Relaxed structures from a DFT study of Cu(111) under a methylated silica monolayer that faces it with 2 metal-bound oxygens and 2 hydroxyl groups per Si8O12 cell

They can include metastable forms and reference structures, such as a clean host or a free molecule. Learned potentials proposed many of the starting structures, and made any amorphous part.

A slab (C4Cu64H14O16Si8), relaxed in r2SCAN+rVV10 with the first 32 atoms held:
106
Lattice="10.07 0 0 -5.035 8.7208 0 0 0 30" pbc="T T F"
Cu 0 0 7.5
Cu 2.517 0 7.5
Cu 5.035 0 7.5
Cu 7.552 0 7.5
Cu -1.259 2.18 7.5
Cu 1.259 2.18 7.5
Cu 3.776 2.18 7.5
Cu 6.294 2.18 7.5
Cu -2.518 4.36 7.5
Cu 0 4.36 7.5
Cu 2.517 4.36 7.5
Cu 5.035 4.36 7.5
Cu -3.776 6.541 7.5
Cu -1.259 6.541 7.5
Cu 1.259 6.541 7.5
Cu 3.776 6.541 7.5
Cu 0 1.453 9.556
Cu 2.517 1.453 9.556
Cu 5.035 1.453 9.556
Cu 7.552 1.453 9.556
Cu -1.259 3.634 9.556
Cu 1.259 3.634 9.556
Cu 3.776 3.634 9.556
Cu 6.294 3.634 9.556
Cu -2.518 5.814 9.556
Cu 0 5.814 9.556
Cu 2.517 5.814 9.556
Cu 5.035 5.814 9.556
Cu -3.776 7.994 9.556
Cu -1.259 7.994 9.556
Cu 1.259 7.994 9.556
Cu 3.776 7.994 9.556
Cu 1.254 0.713 11.605
Cu 3.748 0.735 11.633
Cu 6.296 0.726 11.552
Cu 8.837 0.734 11.627
Cu -0.013 2.912 11.597
Cu 2.53 2.911 11.594
Cu 5.025 2.904 11.587
Cu 7.56 2.91 11.583
Cu -1.26 5.075 11.596
Cu 1.239 5.074 11.607
Cu 3.779 5.091 11.573
Cu 6.313 5.101 11.635
Cu -2.529 7.274 11.607
Cu 0.003 7.262 11.562
Cu 2.522 7.26 11.564
Cu 5.042 7.268 11.605
Cu 1.275 2.198 13.555
Cu 6.285 2.155 13.55
Cu 2.527 4.389 13.611
Cu 5.028 4.372 13.597
Cu 3.75 6.527 13.603
Cu -1.23 6.552 13.564
Cu 1.273 6.553 13.614
Cu 0.01 8.705 13.556
Cu 2.511 8.7 13.576
Cu 2.55 0.016 13.692
Cu 8.795 2.115 13.665
Cu 3.774 2.219 13.699
Cu 0.058 4.4 13.68
Cu 7.52 4.362 13.656
Cu 6.289 6.504 13.7
Cu 4.998 8.718 13.689
O -1.175 3.569 15.079
O -3.774 8.018 15.165
H 6.269 0.225 15.472
O 3.918 2.264 15.853
H 4.52 1.496 15.995
O 5.599 0.146 16.188
Si -1.553 3.626 16.641
O 7.267 4.641 16.808
Si -4.015 8.006 16.759
O 2.264 3.979 17.014
O -0.129 0.356 17.167
O 8.051 2.175 17.209
Si 3.597 3.09 17.235
O 1.041 6.395 17.199
O 5.542 6.555 17.28
O -0.308 4.146 17.544
Si 0.978 7.983 17.506
O -2.634 8.378 17.535
O 4.809 4.058 17.646
Si 1.121 4.869 17.782
Si 6.045 5.096 17.772
Si 8.639 0.87 17.982
O 2.436 8.449 18.021
O 3.438 1.955 18.388
O -0.201 8.357 18.557
Si 3.355 0.34 18.654
C 6.621 5.127 19.525
C 1.506 4.928 19.585
H -2.523 5.701 19.606
C 9.083 1.287 19.721
H -0.211 2.055 19.75
H 2.446 5.459 19.753
H 6.83 4.112 19.871
H 1.609 3.925 20.005
H 0.722 5.452 20.137
H 5.881 5.568 20.195
H 9.447 0.406 20.255
H 8.213 1.666 20.261
C 2.736 0.109 20.371
H 1.769 0.595 20.502
H -2.41 7.775 20.626
H 3.435 0.556 21.081

A slab (C4Cu64H14O16Si8), relaxed in r2SCAN+rVV10 with the first 32 atoms held:
106
Lattice="10.07 0 0 -5.035 8.7208 0 0 0 30" pbc="T T F"
Cu 0 0 7.5
Cu 2.517 0 7.5
Cu 5.035 0 7.5
Cu 7.552 0 7.5
Cu -1.259 2.18 7.5
Cu 1.259 2.18 7.5
Cu 3.776 2.18 7.5
Cu 6.294 2.18 7.5
Cu -2.518 4.36 7.5
Cu 0 4.36 7.5
Cu 2.517 4.36 7.5
Cu 5.035 4.36 7.5
Cu -3.776 6.541 7.5
Cu -1.259 6.541 7.5
Cu 1.259 6.541 7.5
Cu 3.776 6.541 7.5
Cu 0 1.453 9.556
Cu 2.517 1.453 9.556
Cu 5.035 1.453 9.556
Cu 7.552 1.453 9.556
Cu -1.259 3.634 9.556
Cu 1.259 3.634 9.556
Cu 3.776 3.634 9.556
Cu 6.294 3.634 9.556
Cu -2.518 5.814 9.556
Cu 0 5.814 9.556
Cu 2.517 5.814 9.556
Cu 5.035 5.814 9.556
Cu -3.776 7.994 9.556
Cu -1.259 7.994 9.556
Cu 1.259 7.994 9.556
Cu 3.776 7.994 9.556
Cu 1.261 0.721 11.56
Cu 3.779 0.719 11.562
Cu 6.299 0.73 11.605
Cu 8.801 0.734 11.602
Cu -0.028 2.916 11.633
Cu 2.521 2.908 11.551
Cu 5.063 2.913 11.625
Cu 7.548 2.893 11.609
Cu -1.245 5.09 11.596
Cu 1.248 5.085 11.588
Cu 3.783 5.093 11.582
Cu 6.284 5.093 11.594
Cu -2.538 7.254 11.609
Cu 0.001 7.272 11.573
Cu 2.537 7.279 11.635
Cu 5.033 7.253 11.6
Cu 2.508 4.336 13.549
Cu 0.031 0.011 13.563
Cu 2.531 0.01 13.615
Cu 1.274 2.165 13.553
Cu 3.772 2.16 13.57
Cu 5.022 4.305 13.646
Cu -2.499 4.378 13.559
Cu -1.251 6.567 13.613
Cu 1.246 6.555 13.596
Cu -0.029 8.71 13.602
Cu -1.218 2.194 13.691
Cu 6.256 2.18 13.705
Cu 0.001 4.396 13.704
Cu 3.732 6.548 13.67
Cu -3.721 6.572 13.687
Cu 2.509 8.689 13.68
O 5.05 5.787 15.08
O 7.577 1.49 15.164
H 2.53 2.273 15.454
O 0.219 4.437 15.859
H 0.814 3.666 16.002
O 1.918 2.273 16.225
Si 4.913 5.426 16.643
Si 7.658 1.103 16.726
O 5.188 3.838 16.85
O 2.663 8.207 16.865
O -1.574 6.003 17.04
Si -0.17 5.224 17.248
O 3.411 5.703 17.187
O -2.668 8.5 17.214
O 9.002 1.732 17.392
Si 2.356 1.373 17.524
O 5.94 6.315 17.537
O 6.393 1.628 17.592
O 0.921 6.339 17.652
Si 2.451 6.876 17.766
Si -2.667 6.968 17.793
O 3.826 1.814 18.01
Si 5.211 2.662 17.975
O -0.231 4.058 18.386
O 1.24 1.79 18.626
Si -0.268 2.432 18.617
C 2.84 7.222 19.535
C 5.473 3.409 19.641
C -2.296 7.026 19.599
H 3.895 7.486 19.643
H 6.393 3.997 19.668
H -1.323 7.495 19.767
H 4.645 4.083 19.878
H 2.238 8.05 19.916
H -2.267 6.027 20.038
H -3.047 7.613 20.134
H 2.644 6.346 20.158
C -1.017 2.114 20.266
H 7.997 2.385 20.282
H 5.521 2.652 20.426
H 9.137 1.06 20.533
H -0.504 2.699 21.031

A slab (C4Cu64H14O16Si8), relaxed in r2SCAN+rVV10 with the first 32 atoms held:
106
Lattice="10.07 0 0 -5.035 8.7208 0 0 0 30" pbc="T T F"
Cu 0 0 7.5
Cu 2.517 0 7.5
Cu 5.035 0 7.5
Cu 7.552 0 7.5
Cu -1.259 2.18 7.5
Cu 1.259 2.18 7.5
Cu 3.776 2.18 7.5
Cu 6.294 2.18 7.5
Cu -2.518 4.36 7.5
Cu 0 4.36 7.5
Cu 2.517 4.36 7.5
Cu 5.035 4.36 7.5
Cu -3.776 6.541 7.5
Cu -1.259 6.541 7.5
Cu 1.259 6.541 7.5
Cu 3.776 6.541 7.5
Cu 0 1.453 9.556
Cu 2.517 1.453 9.556
Cu 5.035 1.453 9.556
Cu 7.552 1.453 9.556
Cu -1.259 3.634 9.556
Cu 1.259 3.634 9.556
Cu 3.776 3.634 9.556
Cu 6.294 3.634 9.556
Cu -2.518 5.814 9.556
Cu 0 5.814 9.556
Cu 2.517 5.814 9.556
Cu 5.035 5.814 9.556
Cu -3.776 7.994 9.556
Cu -1.259 7.994 9.556
Cu 1.259 7.994 9.556
Cu 3.776 7.994 9.556
Cu 1.258 0.716 11.598
Cu 3.76 0.721 11.601
Cu 6.303 0.729 11.586
Cu -0.012 2.906 11.601
Cu 2.521 2.905 11.576
Cu 5.038 2.92 11.594
Cu 7.559 2.91 11.601
Cu -1.261 5.079 11.597
Cu 1.244 5.071 11.585
Cu 3.785 5.078 11.573
Cu -2.521 7.272 11.593
Cu -0.002 7.274 11.565
Cu 2.519 7.285 11.564
Cu 5.043 7.275 11.583
Cu 8.819 0.736 11.659
Cu 6.299 5.09 11.65
Cu 3.749 6.53 13.53
Cu 5.04 0.005 13.603
Cu 1.292 2.193 13.579
Cu 3.781 2.183 13.613
Cu 6.267 2.169 13.598
Cu 2.518 4.363 13.602
Cu -3.766 6.529 13.633
Cu 1.26 6.537 13.552
Cu -1.22 6.564 13.581
Cu 2.57 0.028 13.67
Cu 7.532 0.003 13.671
Cu 10.044 0.012 13.663
Cu 8.807 2.158 13.688
Cu 0.063 4.388 13.652
Cu 5.012 4.35 13.687
Cu 7.521 4.376 13.657
O -1.221 3.732 15.116
O -3.773 7.996 15.148
H 2.238 7.177 15.669
O 4.781 4.851 15.93
O 2.436 8.088 15.949
H 5.269 5.685 15.983
Si -1.142 4.282 16.621
O -1.007 5.907 16.615
Si -3.615 8.493 16.668
O 1.168 1.374 16.765
O 2.731 3.552 16.975
O 6.696 1.444 17.328
Si 4.077 4.36 17.333
O -2.128 8.217 17.258
O 0.125 3.681 17.437
O 7.568 3.937 17.443
Si 1.832 8.568 17.393
Si 1.441 2.749 17.587
O 5.385 7.672 17.589
Si -1.016 7.123 17.698
O 0.436 7.845 17.712
O 5.091 3.397 18.146
Si 6.622 2.838 18.163
O 3.746 5.687 18.204
O 2.925 8.18 18.534
Si 4.223 7.196 18.618
C 1.743 2.386 19.37
H -2.347 5.984 19.404
C -1.377 6.484 19.391
H 2.616 1.739 19.484
H -0.622 5.759 19.704
H 0.883 1.881 19.817
H 8.17 2.203 19.947
C 7.142 2.571 19.91
H 1.926 3.302 19.936
H -1.399 7.294 20.124
H 6.507 1.834 20.405
C 4.836 7.201 20.353
H 7.093 3.5 20.482
H 5.651 6.488 20.486
H 5.204 8.188 20.638
H 4.033 6.928 21.041

A slab (C4Cu64H14O16Si8), relaxed in r2SCAN+rVV10 with the first 32 atoms held:
106
Lattice="10.07 0 0 -5.035 8.7208 0 0 0 30" pbc="T T F"
Cu 0 0 7.5
Cu 2.517 0 7.5
Cu 5.035 0 7.5
Cu 7.552 0 7.5
Cu -1.259 2.18 7.5
Cu 1.259 2.18 7.5
Cu 3.776 2.18 7.5
Cu 6.294 2.18 7.5
Cu -2.518 4.36 7.5
Cu 0 4.36 7.5
Cu 2.517 4.36 7.5
Cu 5.035 4.36 7.5
Cu -3.776 6.541 7.5
Cu -1.259 6.541 7.5
Cu 1.259 6.541 7.5
Cu 3.776 6.541 7.5
Cu 0 1.453 9.556
Cu 2.517 1.453 9.556
Cu 5.035 1.453 9.556
Cu 7.552 1.453 9.556
Cu -1.259 3.634 9.556
Cu 1.259 3.634 9.556
Cu 3.776 3.634 9.556
Cu 6.294 3.634 9.556
Cu -2.518 5.814 9.556
Cu 0 5.814 9.556
Cu 2.517 5.814 9.556
Cu 5.035 5.814 9.556
Cu -3.776 7.994 9.556
Cu -1.259 7.994 9.556
Cu 1.259 7.994 9.556
Cu 3.776 7.994 9.556
Cu 1.268 0.721 11.58
Cu 6.295 0.718 11.592
Cu 8.793 0.717 11.597
Cu 0 2.92 11.579
Cu 2.527 2.909 11.593
Cu 5.024 2.91 11.599
Cu 7.554 2.91 11.567
Cu -1.249 5.082 11.58
Cu 3.777 5.078 11.592
Cu 6.276 5.078 11.597
Cu -2.517 7.28 11.579
Cu 0.009 7.269 11.593
Cu 2.506 7.271 11.599
Cu 5.037 7.27 11.567
Cu 3.783 0.731 11.655
Cu 1.266 5.092 11.655
Cu 5.035 0.009 13.645
Cu 10.064 0.001 13.596
Cu 1.235 2.169 13.556
Cu 6.327 2.199 13.57
Cu 8.806 2.18 13.591
Cu 2.517 4.369 13.645
Cu 7.546 4.362 13.596
Cu -1.282 6.53 13.556
Cu 6.289 6.54 13.591
Cu 3.809 6.559 13.57
Cu 7.598 0.023 13.675
Cu 3.785 2.159 13.674
Cu -0.03 4.352 13.67
Cu 5.081 4.384 13.675
Cu 1.267 6.519 13.674
Cu -2.548 8.713 13.67
O 3.807 3.647 15.204
O 1.29 8.008 15.204
O 0.036 4.281 15.844
O -2.481 8.642 15.844
H 1 4.309 15.988
H -1.518 8.669 15.988
Si 3.944 4.128 16.722
Si 1.426 8.488 16.722
O 7.693 0.809 16.933
O 5.175 5.169 16.933
O 0.317 0.774 17.003
O -2.201 5.135 17.003
O 5.044 0.484 17.149
O 2.527 4.844 17.149
Si 1.712 0.001 17.252
Si -0.806 4.361 17.252
Si 9.014 1.261 17.757
O -1.084 2.884 17.833
O 4.197 2.917 17.779
Si 6.497 5.621 17.757
O -3.601 7.245 17.833
O 1.679 7.278 17.779
Si 4.212 1.371 18.244
Si 1.695 5.732 18.244
O 2.676 0.806 18.284
O 0.158 5.166 18.284
H 6.528 3.844 19.435
H 4.011 8.205 19.435
C 9.025 0.575 19.469
C 6.508 4.935 19.469
C 4.95 1.223 19.922
H 5.974 1.599 19.933
C 2.433 5.583 19.922
H 3.457 5.96 19.933
H -0.156 0.912 20.007
H 8.148 0.876 20.042
H 5.63 5.236 20.042
H -2.673 5.273 20.007
H 4.971 0.178 20.239
H 2.453 4.539 20.239
H 4.376 1.792 20.656
H 1.859 6.152 20.656

A slab (C4Cu64H14O16Si8), relaxed in r2SCAN+rVV10 with the first 32 atoms held:
106
Lattice="10.07 0 0 -5.035 8.7208 0 0 0 30" pbc="T T F"
Cu 0 0 7.5
Cu 2.517 0 7.5
Cu 5.035 0 7.5
Cu 7.552 0 7.5
Cu -1.259 2.18 7.5
Cu 1.259 2.18 7.5
Cu 3.776 2.18 7.5
Cu 6.294 2.18 7.5
Cu -2.518 4.36 7.5
Cu 0 4.36 7.5
Cu 2.517 4.36 7.5
Cu 5.035 4.36 7.5
Cu -3.776 6.541 7.5
Cu -1.259 6.541 7.5
Cu 1.259 6.541 7.5
Cu 3.776 6.541 7.5
Cu 0 1.453 9.556
Cu 2.517 1.453 9.556
Cu 5.035 1.453 9.556
Cu 7.552 1.453 9.556
Cu -1.259 3.634 9.556
Cu 1.259 3.634 9.556
Cu 3.776 3.634 9.556
Cu 6.294 3.634 9.556
Cu -2.518 5.814 9.556
Cu 0 5.814 9.556
Cu 2.517 5.814 9.556
Cu 5.035 5.814 9.556
Cu -3.776 7.994 9.556
Cu -1.259 7.994 9.556
Cu 1.259 7.994 9.556
Cu 3.776 7.994 9.556
Cu 1.259 0.73 11.577
Cu 3.773 0.739 11.573
Cu 6.305 0.73 11.583
Cu 8.802 0.731 11.598
Cu -0.013 2.896 11.601
Cu 2.53 2.904 11.594
Cu 5.04 2.91 11.65
Cu 7.555 2.902 11.593
Cu -1.254 5.082 11.565
Cu 1.265 5.094 11.586
Cu 3.782 5.091 11.6
Cu 6.286 5.089 11.597
Cu -2.539 7.263 11.585
Cu 0.016 7.26 11.564
Cu 5.029 7.258 11.601
Cu 2.53 7.27 11.659
Cu -0.022 8.703 13.529
Cu 0.028 0.023 13.579
Cu 2.52 0 13.602
Cu 1.265 2.183 13.613
Cu 6.29 2.195 13.632
Cu 2.495 4.343 13.598
Cu -2.477 4.382 13.581
Cu 0.008 4.362 13.603
Cu -1.26 6.544 13.553
Cu -1.208 2.212 13.67
Cu 3.757 2.166 13.687
Cu 5.033 4.326 13.656
Cu 1.252 6.522 13.67
Cu 3.755 6.549 13.688
Cu -3.719 6.582 13.651
Cu 2.515 8.692 13.662
O 7.556 1.454 15.148
O 5.14 5.798 15.114
H -0.207 7.082 15.666
O 4.083 1.715 15.927
O 0.681 6.799 15.947
H 5.05 1.723 15.978
O 7.134 4.898 16.61
Si 5.658 5.59 16.618
Si 8.073 1.346 16.666
O 9.338 0.33 16.757
O 1.937 0.581 16.97
Si 3.306 1.351 17.328
O -1.492 2.774 17.251
O 2.09 5.085 17.323
O 4.683 4.582 17.44
Si 0.792 6.03 17.388
O 5.768 6.988 17.437
O 6.836 0.827 17.595
Si -4.443 8.594 17.582
Si -1.884 4.284 17.691
O -0.533 5.18 17.699
O 2.967 2.712 18.136
O 4.293 0.411 18.206
Si 3.256 4.317 18.158
O 0.998 7.166 18.534
Si 5.836 0.062 18.621
C 0.429 0.322 19.364
H 6.539 3.7 19.402
C 7.457 4.291 19.386
H 0.314 1.403 19.475
H -2.865 5.307 19.698
H 4.592 8.559 19.811
H 1.311 0.016 19.932
C 3.286 4.896 19.906
H 3.484 5.969 19.945
H -1.92 3.869 20.117
C 6.146 0.586 20.357
H 2.33 4.714 20.401
H 5.957 1.652 20.488
H 4.066 4.386 20.476
H 7.179 0.391 20.649
H 5.493 0.04 21.041
